Relaxed structures from a DFT study of Cl substituting for Al at the Σ3 (112)[1-10] symmetric tilt grain boundary in L12 Al3Sc

They can include metastable forms and reference structures, such as a clean host or a free molecule. Learned potentials proposed many of the starting structures, and made any amorphous part.

A periodic cell (Al179ClSc60), relaxed in r2SCAN with the first 40 atoms held:
240
Lattice="11.5587 7.0782 0 -11.5587 7.0782 0 0 0 25.6101" pbc="T T T"
Sc 0 2.244 0.125
Sc 0 9.322 0.125
Al -7.167 4.613 0.354
Al -4.392 4.613 0.354
Al 4.392 4.613 0.354
Al 7.167 4.613 0.354
Al -1.486 4.699 0.416
Al 1.485 4.699 0.416
Al -1.486 11.777 0.416
Al 1.485 11.777 0.416
Sc -2.957 2.21 0.86
Sc 2.957 2.21 0.86
Al -5.78 9.195 0.866
Al 5.779 9.195 0.866
Sc -2.957 9.288 0.86
Sc 2.957 9.288 0.86
Al -10.169 7.025 1.826
Al -1.39 7.025 1.826
Al 1.39 7.025 1.826
Al 10.169 7.025 1.826
Al -7.186 6.944 1.862
Al -4.374 6.944 1.862
Al 4.373 6.943 1.862
Al 7.185 6.943 1.862
Al -5.78 4.835 23.697
Sc -2.883 4.805 23.654
Sc 2.883 4.805 23.654
Al 5.779 4.835 23.697
Sc -2.883 11.883 23.654
Sc 2.883 11.883 23.654
Al 0 4.733 23.753
Al 0 11.811 23.753
Al -9.997 7.127 24.718
Al -1.562 7.127 24.718
Al 1.562 7.127 24.718
Al 9.997 7.127 24.718
Al -7.208 7.172 24.718
Al -4.351 7.172 24.718
Al 4.351 7.172 24.718
Al 7.208 7.172 24.718
Al -2.902 4.579 2.743
Al 2.901 4.58 2.744
Al -2.9 11.659 2.745
Al 2.903 11.656 2.743
Sc -5.779 4.569 2.779
Sc -0.001 4.627 2.779
Sc 5.78 4.57 2.782
Sc 0.003 11.705 2.779
Al -1.428 2.231 3.404
Al 1.412 2.228 3.391
Al -1.413 9.306 3.391
Al 1.429 9.311 3.406
Al -7.224 9.286 3.457
Al -4.332 9.287 3.458
Al 4.339 9.287 3.469
Al 7.221 9.289 3.47
Sc -8.675 6.975 4.347
Al -5.779 6.968 4.35
Sc -2.882 6.976 4.349
Al 0.002 6.998 4.346
Al 0 14.076 4.346
Sc 2.885 6.981 4.358
Al 5.78 6.977 4.353
Sc 8.675 6.983 4.359
Al -7.22 4.628 5.231
Al -4.335 4.627 5.23
Al -1.445 4.642 5.222
Al 1.441 4.641 5.218
Al 4.34 4.638 5.231
Al 7.223 4.638 5.23
Al -1.438 11.72 5.218
Al 1.448 11.718 5.22
Al 2.859 2.281 5.935
Al -2.856 9.358 5.934
Al -2.883 2.275 5.989
Sc -0.008 2.278 5.969
Sc -5.778 9.331 5.971
Sc 5.78 9.335 6.004
Sc 0.008 9.356 5.97
Al 2.886 9.355 5.991
Al -10.099 7.004 6.869
Al -7.21 6.956 6.851
Al -4.346 6.957 6.852
Al -1.455 7.005 6.869
Al 1.434 6.992 6.865
Al 4.333 6.977 6.858
Al 7.228 6.977 6.857
Al 10.126 6.996 6.865
Al -0.003 4.646 7.742
Al 0.006 11.723 7.745
Al -5.777 4.648 7.779
Sc -2.889 4.639 7.76
Sc 2.892 4.644 7.758
Al 5.781 4.587 7.809
Sc -2.889 11.723 7.759
Sc 2.893 11.716 7.76
Al -7.342 9.305 8.293
Al -4.217 9.307 8.295
Al -1.419 2.276 8.48
Al 1.426 2.285 8.491
Al 4.329 9.341 8.478
Al 7.233 9.341 8.479
Al -1.423 9.362 8.492
Al 1.422 9.355 8.481
Sc 5.782 6.996 9.337
Al -8.638 6.982 9.393
Al -2.917 6.981 9.395
Sc -0.017 7.008 9.398
Al 2.881 7.021 9.361
Al 8.681 7.024 9.361
Sc -5.779 7.086 9.421
Sc 0.019 14.086 9.398
Al -7.193 4.691 10.444
Al -4.361 4.69 10.442
Al -1.48 4.717 10.362
Al 1.481 4.7 10.353
Al -1.475 11.777 10.351
Al 1.483 11.796 10.36
Al 4.26 4.859 10.461
Al 7.303 4.862 10.463
Cl -5.768 9.489 10.577
Sc -2.865 2.319 10.856
Sc 2.995 2.29 10.851
Sc -2.991 9.369 10.853
Sc 2.87 9.399 10.857
Al 5.782 9.382 10.892
Al 0.031 2.361 10.95
Al -0.028 9.437 10.95
Al -9.989 7.032 11.917
Al -1.564 7.03 11.918
Al 1.562 7.035 11.895
Al 9.997 7.033 11.894
Al 4.36 7.066 11.927
Al 7.203 7.065 11.927
Al -7.203 6.909 12.025
Al -4.352 6.906 12.023
Sc 0.017 4.819 12.916
Sc -0.009 11.898 12.916
Al -1.462 2.363 13.223
Al 1.491 2.36 13.219
Al -7.191 9.42 13.246
Al -4.365 9.423 13.246
Al -1.485 9.437 13.219
Al 1.469 9.442 13.225
Al 4.392 9.547 13.168
Al 7.171 9.546 13.168
Sc 2.985 4.823 13.611
Al 5.781 4.858 13.602
Sc -2.983 11.9 13.607
Sc -2.941 4.844 13.689
Al -5.777 4.953 13.727
Sc 2.945 11.921 13.688
Al -10.171 7.114 14.636
Al -1.381 7.114 14.637
Al 1.403 7.104 14.616
Al 10.16 7.105 14.615
Al 4.377 7.181 14.649
Al 7.185 7.18 14.649
Al -7.184 7.157 14.748
Al -4.371 7.158 14.746
Sc -0.006 2.436 15.592
Al -2.897 2.482 15.551
Al 2.892 2.476 15.565
Sc -5.777 9.548 15.62
Sc 0.008 9.514 15.593
Al -2.889 9.557 15.564
Al 2.9 9.559 15.553
Sc 5.781 9.575 15.584
Al -1.413 4.835 16.226
Al 1.433 4.832 16.199
Al -1.43 11.91 16.2
Al 1.416 11.914 16.226
Al -7.229 4.845 16.312
Al -4.327 4.846 16.311
Al 4.341 4.847 16.258
Al 7.222 4.848 16.257
Al -0.009 0.074 17.159
Sc -8.688 7.162 17.195
Al -5.778 7.165 17.205
Sc -2.869 7.165 17.193
Al 0.011 7.152 17.159
Sc 2.891 7.167 17.155
Al 5.781 7.169 17.151
Sc 8.669 7.169 17.154
Al -1.449 2.439 18.031
Al 1.437 2.436 18.035
Al -7.233 9.524 18.048
Al -4.326 9.525 18.049
Al -1.437 9.517 18.033
Al 1.449 9.516 18.031
Al 4.333 9.523 18.035
Al 7.225 9.524 18.036
Sc -5.779 4.819 18.828
Al -2.877 4.805 18.809
Sc 0.005 4.804 18.783
Al 2.884 4.809 18.789
Sc 5.78 4.823 18.798
Al -2.882 11.887 18.789
Sc -0.003 11.883 18.783
Al 2.878 11.883 18.808
Al -10.125 7.174 19.685
Al -7.233 7.187 19.682
Al -4.324 7.188 19.682
Al -1.433 7.176 19.684
Al 1.444 7.175 19.673
Al 4.328 7.187 19.663
Al 7.231 7.187 19.662
Al 10.116 7.177 19.674
Sc -2.895 2.459 20.573
Al -0.002 2.45 20.558
Sc 2.89 2.459 20.573
Sc -2.89 9.538 20.572
Al 0.002 9.529 20.557
Sc 2.895 9.536 20.572
Al -5.779 9.556 20.563
Al 5.779 9.552 20.56
Al -7.229 4.846 21.288
Al -4.328 4.848 21.286
Al -1.429 4.824 21.288
Al 1.434 4.827 21.284
Al 4.331 4.849 21.278
Al 7.229 4.851 21.276
Al -1.434 11.905 21.285
Al 1.429 11.902 21.288
Sc -5.779 7.202 22.148
Sc 5.78 7.201 22.14
Sc -0.002 0.092 22.214
Al -8.657 7.199 22.195
Al -2.901 7.199 22.194
Sc 0.002 7.171 22.214
Al 2.904 7.197 22.189
Al 8.655 7.197 22.19
Al -1.495 2.38 23.18
Al 1.492 2.382 23.179
Al -1.494 9.46 23.179
Al 1.494 9.459 23.18
Al -7.201 9.494 23.291
Al -4.36 9.495 23.289
Al 4.359 9.492 23.286
Al 7.198 9.493 23.287

A slab (Al179ClSc60, net moment 0.8 μB), relaxed in r2SCAN with the first 40 atoms held:
240
Lattice="11.5587 7.0782 0 -11.5587 7.0782 0 0 0 37.88" pbc="T T F"
Sc -2.837 4.815 17.928
Sc 2.929 4.818 17.918
Sc -2.837 11.892 17.928
Sc 2.929 11.896 17.918
Al -5.735 4.847 17.97
Al 0.047 4.75 18.023
Al 5.824 4.847 17.97
Al 0.047 11.828 18.023
Al -9.948 7.14 18.99
Al -1.516 7.138 18.99
Al 1.611 7.14 18.99
Al 10.043 7.139 18.99
Al -7.164 7.185 18.992
Al -4.304 7.18 18.992
Al 4.395 7.185 18.992
Al 7.255 7.18 18.992
Sc 0.047 2.251 20.009
Sc 0.047 9.329 20.009
Al -7.126 4.617 20.231
Al -4.346 4.615 20.234
Al 4.433 4.617 20.231
Al 7.213 4.615 20.234
Al -1.445 4.704 20.295
Al 1.534 4.707 20.292
Al -1.445 11.782 20.295
Al 1.534 11.785 20.292
Sc -2.911 2.212 20.728
Sc 2.998 2.212 20.741
Al -5.736 9.197 20.747
Al 5.823 9.198 20.747
Sc -2.911 9.29 20.728
Sc 2.998 9.29 20.741
Al -7.139 6.947 21.748
Al 4.42 6.946 21.748
Al -10.132 7.026 21.709
Al -1.352 7.026 21.714
Al 1.427 7.026 21.709
Al 10.207 7.026 21.714
Al -4.331 6.947 21.751
Al 7.228 6.947 21.751
Al -2.562 7.115 6.483
Al 8.998 7.115 6.482
Al 0.108 0.628 6.584
Al 0.107 7.708 6.585
Al -5.495 7.107 6.699
Al 6.066 7.108 6.699
Al 1.717 2.564 7.124
Al 1.718 9.643 7.124
Al -1.657 2.514 7.181
Al -7.132 9.4 7.236
Al 4.427 9.4 7.236
Al -1.658 9.592 7.181
Al -4.278 9.435 7.282
Al 7.282 9.435 7.282
Sc -0.049 4.976 7.474
Sc -0.049 12.054 7.475
Al -5.76 4.739 7.983
Al 5.798 4.739 7.982
Sc 3.022 4.819 8.02
Sc 3.022 11.898 8.019
Sc -2.984 4.816 8.106
Sc -2.984 11.895 8.106
Al -10.012 7.202 8.794
Al 1.547 7.202 8.794
Al -7.165 7.205 8.936
Al -1.416 7.204 8.917
Al 4.393 7.205 8.935
Al 10.142 7.204 8.917
Al -4.236 7.225 9.043
Al 7.322 7.225 9.043
Sc 0.058 2.498 9.682
Al 2.951 2.455 9.707
Al 2.951 9.534 9.707
Sc 0.058 9.576 9.682
Al -2.844 2.459 9.78
Sc -5.725 9.546 9.846
Al -2.844 9.538 9.78
Sc 5.834 9.546 9.846
Al -1.358 4.87 10.49
Al 1.458 4.877 10.46
Al -1.358 11.948 10.489
Al 1.458 11.955 10.46
Al -7.194 4.842 10.57
Al -4.292 4.839 10.613
Al 4.365 4.842 10.57
Al 7.266 4.839 10.613
Al 0.062 0.14 11.379
Sc -8.629 7.207 11.429
Al 0.062 7.218 11.379
Sc 2.93 7.207 11.429
Al -5.74 7.195 11.454
Sc -2.831 7.193 11.476
Al 5.819 7.195 11.454
Sc 8.727 7.193 11.476
Al 1.485 2.496 12.232
Al 1.485 9.574 12.231
Al -1.378 2.487 12.253
Al -7.184 9.548 12.297
Al -4.282 9.548 12.312
Al 4.374 9.548 12.297
Al 7.276 9.548 12.312
Al -1.378 9.565 12.253
Sc -5.737 4.84 13.09
Al -2.827 4.826 13.088
Al 2.92 4.835 13.066
Sc 5.822 4.84 13.09
Sc 0.051 4.854 13.052
Al -2.827 11.904 13.088
Sc 0.051 11.933 13.052
Al 2.92 11.913 13.066
Al -10.071 7.218 13.929
Al -7.194 7.213 13.937
Al -1.385 7.216 13.943
Al 1.488 7.218 13.929
Al 4.365 7.213 13.937
Al 10.174 7.216 13.943
Al -4.278 7.213 13.951
Al 7.28 7.213 13.951
Sc -2.842 2.479 14.847
Al 0.047 2.481 14.798
Sc 2.936 2.484 14.834
Al -5.735 9.572 14.82
Sc -2.842 9.557 14.847
Al 0.047 9.559 14.799
Sc 2.936 9.562 14.834
Al 5.824 9.572 14.82
Al -7.185 4.87 15.548
Al 1.477 4.853 15.547
Al 4.373 4.87 15.548
Al 1.477 11.931 15.547
Al -1.383 4.849 15.555
Al -4.282 4.866 15.556
Al 7.277 4.866 15.556
Al -1.383 11.927 15.555
Sc -5.735 7.219 16.415
Sc 5.824 7.218 16.415
Sc 0.047 0.118 16.475
Al -8.611 7.219 16.455
Al -2.857 7.215 16.464
Sc 0.047 7.195 16.475
Al 2.948 7.218 16.454
Al 8.702 7.215 16.465
Al -1.449 2.395 17.455
Al 1.544 2.396 17.452
Al -1.448 9.473 17.454
Al 1.544 9.474 17.451
Al -7.156 9.507 17.562
Al -4.309 9.504 17.574
Al 4.402 9.506 17.561
Al 7.25 9.503 17.573
Al -2.859 4.575 22.623
Sc 0.043 4.615 22.646
Al 2.944 4.581 22.621
Sc 5.822 4.562 22.65
Al 2.944 11.648 22.627
Al -2.854 11.653 22.623
Sc -5.742 4.562 22.659
Sc 0.048 11.693 22.655
Al -1.383 2.22 23.285
Al 1.467 2.221 23.285
Al -4.29 9.278 23.346
Al -1.376 9.298 23.288
Al 1.466 9.295 23.295
Al -7.176 9.282 23.351
Al 4.382 9.279 23.362
Al 7.263 9.278 23.351
Sc -8.63 6.969 24.234
Al -5.731 6.965 24.232
Al 0.042 6.982 24.232
Al 5.823 6.965 24.243
Al 0.037 14.06 24.223
Sc -2.845 6.97 24.258
Sc 2.929 6.979 24.262
Sc 8.718 6.969 24.258
Al -7.179 4.606 25.121
Al -4.297 4.607 25.101
Al -1.399 4.611 25.084
Al 1.487 4.614 25.088
Al 4.383 4.612 25.098
Al 7.266 4.61 25.095
Al -1.396 11.687 25.091
Al 1.491 11.686 25.111
Sc 0.038 2.25 25.849
Al -2.843 2.238 25.89
Al 2.933 2.238 25.898
Sc -5.725 9.321 25.866
Al -2.841 9.317 25.89
Sc 0.045 9.319 25.871
Al 2.932 9.329 25.931
Sc 5.826 9.314 25.891
Al -10.116 6.965 26.726
Al -7.135 6.959 26.728
Al -4.295 6.962 26.794
Al -1.403 6.969 26.774
Al 1.493 6.983 26.787
Al 4.377 6.976 26.794
Al 7.274 6.967 26.782
Al 10.164 6.963 26.791
Sc -2.834 4.574 27.536
Sc 2.933 4.613 27.541
Sc -2.853 11.652 27.536
Al 0.042 4.589 27.633
Al 5.828 4.59 27.643
Sc 2.933 11.694 27.628
Al -5.719 4.581 27.663
Al 0.03 11.661 27.653
Al -1.37 2.239 28.436
Al 1.454 2.297 28.422
Al -4.312 9.314 28.439
Al -1.391 9.322 28.439
Al 7.266 9.318 28.444
Al -7.143 9.376 28.424
Al 1.484 9.309 28.499
Al 4.386 9.309 28.503
Al -8.624 7.123 28.966
Al -2.867 6.871 29.321
Al 8.738 6.87 29.321
Sc 0.028 6.965 29.296
Sc 5.847 6.966 29.303
Al 2.935 6.917 29.361
Sc -5.784 6.982 29.378
Sc 0.101 14.062 29.376
Al -7.008 4.488 30.172
Al -4.245 4.564 30.173
Al -1.398 4.586 30.176
Al 1.497 4.602 30.18
Al 4.375 4.599 30.19
Al 7.273 4.584 30.177
Al -1.439 11.642 30.175
Al 1.317 11.567 30.166
Sc -2.803 2.136 30.905
Sc 2.939 2.121 30.895
Al 0.058 2.433 30.899
Sc -2.875 9.214 30.904
Al -0.035 9.393 30.888
Al 5.912 9.395 30.895
Al -5.742 9.507 30.902
Sc 2.939 9.27 31.149
Al -8.629 6.173 31.355
Cl 2.925 8.852 33.42

A slab (Al179ClSc60, net moment 0.9 μB), relaxed in r2SCAN with the first 40 atoms held:
240
Lattice="11.5587 7.0782 0 -11.5587 7.0782 0 0 0 37.88" pbc="T T F"
Sc -2.837 4.815 17.928
Sc 2.929 4.818 17.918
Sc -2.837 11.892 17.928
Sc 2.929 11.896 17.918
Al -5.735 4.847 17.97
Al 0.047 4.75 18.023
Al 5.824 4.847 17.97
Al 0.047 11.828 18.023
Al -9.948 7.14 18.99
Al -1.516 7.138 18.99
Al 1.611 7.14 18.99
Al 10.043 7.139 18.99
Al -7.164 7.185 18.992
Al -4.304 7.18 18.992
Al 4.395 7.185 18.992
Al 7.255 7.18 18.992
Sc 0.047 2.251 20.009
Sc 0.047 9.329 20.009
Al -7.126 4.617 20.231
Al -4.346 4.615 20.234
Al 4.433 4.617 20.231
Al 7.213 4.615 20.234
Al -1.445 4.704 20.295
Al 1.534 4.707 20.292
Al -1.445 11.782 20.295
Al 1.534 11.785 20.292
Sc -2.911 2.212 20.728
Sc 2.998 2.212 20.741
Al -5.736 9.197 20.747
Al 5.823 9.198 20.747
Sc -2.911 9.29 20.728
Sc 2.998 9.29 20.741
Al -7.139 6.947 21.748
Al 4.42 6.946 21.748
Al -10.132 7.026 21.709
Al -1.352 7.026 21.714
Al 1.427 7.026 21.709
Al 10.207 7.026 21.714
Al -4.331 6.947 21.751
Al 7.228 6.947 21.751
Cl 1.769 5.484 5.675
Al 8.971 7.14 6.468
Al -2.661 7.163 6.531
Al 0.099 0.548 6.575
Al -5.48 7.14 6.687
Al 6.009 7.169 6.702
Al 1.744 2.403 7.238
Al -1.592 2.535 7.166
Al -7.109 9.426 7.219
Al 4.321 9.351 7.222
Al -1.524 9.479 7.211
Sc -0.032 5.121 7.288
Al -4.221 9.455 7.271
Al 1.565 9.512 7.323
Al 7.304 9.456 7.258
Sc -0.058 11.989 7.531
Al -5.77 4.719 7.941
Sc 2.973 4.856 7.889
Al 5.782 4.766 7.972
Sc 2.994 11.848 8.025
Sc -2.957 4.814 8.09
Sc -2.972 11.899 8.09
Al -10.028 7.173 8.82
Al -7.168 7.197 8.896
Al -1.408 7.201 8.926
Al 1.485 7.224 8.886
Al 10.15 7.215 8.907
Al -4.215 7.214 9.031
Al 4.349 7.186 8.951
Al 7.32 7.227 9.024
Sc 0.084 2.523 9.66
Al 2.978 2.475 9.719
Al -2.837 2.464 9.761
Sc -5.709 9.541 9.831
Al -2.829 9.537 9.774
Al 2.933 9.525 9.772
Sc 5.816 9.534 9.816
Sc 0.045 9.571 9.763
Al 1.475 4.891 10.448
Al 4.364 4.848 10.542
Al -1.364 4.872 10.495
Al 1.462 11.95 10.48
Al -1.364 11.958 10.495
Al -7.189 4.831 10.561
Al -4.295 4.831 10.595
Al 7.268 4.842 10.6
Al 0.068 0.147 11.37
Sc -8.611 7.202 11.428
Al -5.732 7.192 11.443
Al 0.054 7.217 11.407
Al 5.818 7.192 11.442
Sc -2.839 7.191 11.491
Sc 2.931 7.205 11.467
Sc 8.726 7.197 11.468
Al -1.376 2.488 12.243
Al 1.492 2.495 12.223
Al 7.276 9.547 12.297
Al -7.182 9.555 12.283
Al -4.286 9.553 12.307
Al -1.391 9.567 12.275
Al 1.486 9.574 12.272
Al 4.381 9.55 12.299
Sc 0.053 4.851 13.05
Sc -5.734 4.84 13.085
Al -2.827 4.82 13.083
Al 2.924 4.828 13.061
Sc 5.823 4.846 13.086
Al -2.83 11.911 13.088
Sc 0.05 11.938 13.055
Al 2.926 11.914 13.07
Al -10.067 7.218 13.926
Al -7.191 7.215 13.934
Al 1.483 7.217 13.943
Al 4.368 7.213 13.941
Al 7.282 7.213 13.947
Al 10.173 7.219 13.939
Al -4.28 7.21 13.952
Al -1.39 7.209 13.953
Sc -2.841 2.478 14.84
Al 0.048 2.481 14.793
Sc 2.936 2.485 14.824
Al -5.735 9.573 14.818
Al 0.047 9.564 14.814
Sc 2.94 9.563 14.844
Al 5.827 9.573 14.82
Sc -2.847 9.558 14.851
Al 1.476 4.848 15.548
Al -7.184 4.871 15.548
Al 4.375 4.867 15.548
Al 1.478 11.934 15.549
Al -1.383 4.844 15.555
Al -4.282 4.864 15.555
Al 7.277 4.87 15.554
Al -1.384 11.93 15.555
Sc -5.735 7.219 16.414
Sc 5.823 7.22 16.414
Sc 0.046 0.118 16.473
Al -8.611 7.219 16.452
Al -2.858 7.215 16.466
Sc 0.045 7.194 16.478
Al 2.948 7.218 16.461
Al 8.702 7.216 16.462
Al 1.544 2.397 17.448
Al -1.449 2.396 17.453
Al -1.451 9.473 17.458
Al 1.543 9.475 17.454
Al -7.157 9.506 17.559
Al -4.312 9.504 17.572
Al 4.404 9.507 17.563
Al 7.251 9.503 17.573
Al -2.857 4.577 22.625
Al 2.944 4.574 22.624
Al -2.857 11.655 22.625
Al 2.944 11.652 22.623
Sc -5.739 4.563 22.656
Sc 0.046 4.616 22.652
Sc 5.82 4.563 22.656
Sc 0.046 11.694 22.651
Al -1.382 2.222 23.288
Al 1.465 2.22 23.29
Al -4.29 9.28 23.35
Al -1.382 9.3 23.289
Al 1.465 9.298 23.291
Al -7.175 9.281 23.356
Al 4.383 9.281 23.356
Al 7.269 9.28 23.35
Sc -8.63 6.974 24.237
Al -5.73 6.966 24.233
Al 0.036 6.984 24.223
Sc 2.929 6.974 24.237
Al 5.828 6.966 24.233
Al 0.036 14.063 24.223
Sc -2.843 6.971 24.262
Sc 8.715 6.971 24.262
Al -7.177 4.61 25.11
Al -4.293 4.611 25.101
Al -1.4 4.611 25.089
Al 1.488 4.613 25.101
Al 4.381 4.61 25.11
Al 7.265 4.611 25.101
Al -1.399 11.69 25.089
Al 1.488 11.691 25.1
Al -2.841 2.235 25.895
Sc 0.035 2.25 25.86
Al 2.933 2.243 25.914
Sc -5.723 9.32 25.879
Al -2.841 9.313 25.895
Sc 0.035 9.328 25.861
Al 2.933 9.322 25.914
Sc 5.836 9.32 25.879
Al -10.111 6.968 26.728
Al -7.14 6.963 26.731
Al 1.448 6.968 26.729
Al 4.419 6.963 26.732
Al -4.29 6.959 26.797
Al -1.398 6.962 26.791
Al 7.269 6.959 26.797
Al 10.16 6.962 26.791
Sc -2.844 4.563 27.541
Sc -2.843 11.641 27.541
Al -5.717 4.586 27.649
Al 0.029 4.587 27.64
Sc 2.933 4.628 27.608
Al 5.842 4.586 27.65
Al 0.028 11.666 27.639
Sc 2.933 11.706 27.608
Al -1.379 2.227 28.45
Al 1.448 2.274 28.44
Al -7.139 9.353 28.442
Al 1.449 9.352 28.44
Al 4.42 9.352 28.442
Al -4.305 9.303 28.455
Al -1.379 9.305 28.45
Al 7.253 9.303 28.455
Al -8.625 7.114 28.991
Al 2.934 7.113 28.992
Al -2.844 6.848 29.33
Al 8.715 6.848 29.33
Sc -5.774 6.954 29.366
Sc 0.089 6.952 29.364
Sc 5.785 6.954 29.367
Sc 0.089 14.031 29.363
Al -7.057 4.49 30.185
Al -4.261 4.541 30.177
Al -1.426 4.542 30.18
Al 1.366 4.493 30.178
Al 4.501 4.491 30.185
Al 7.298 4.542 30.177
Al -1.426 11.621 30.18
Al 1.365 11.57 30.177
Sc -2.84 2.107 30.911
Sc 2.938 2.115 30.923
Al 0.013 2.339 30.922
Sc -2.841 9.185 30.911
Sc 2.938 9.195 30.923
Al -5.701 9.417 30.928
Al 0.013 9.417 30.923
Al 5.858 9.417 30.929
Al -8.632 6.218 31.402
Al 2.927 6.22 31.405
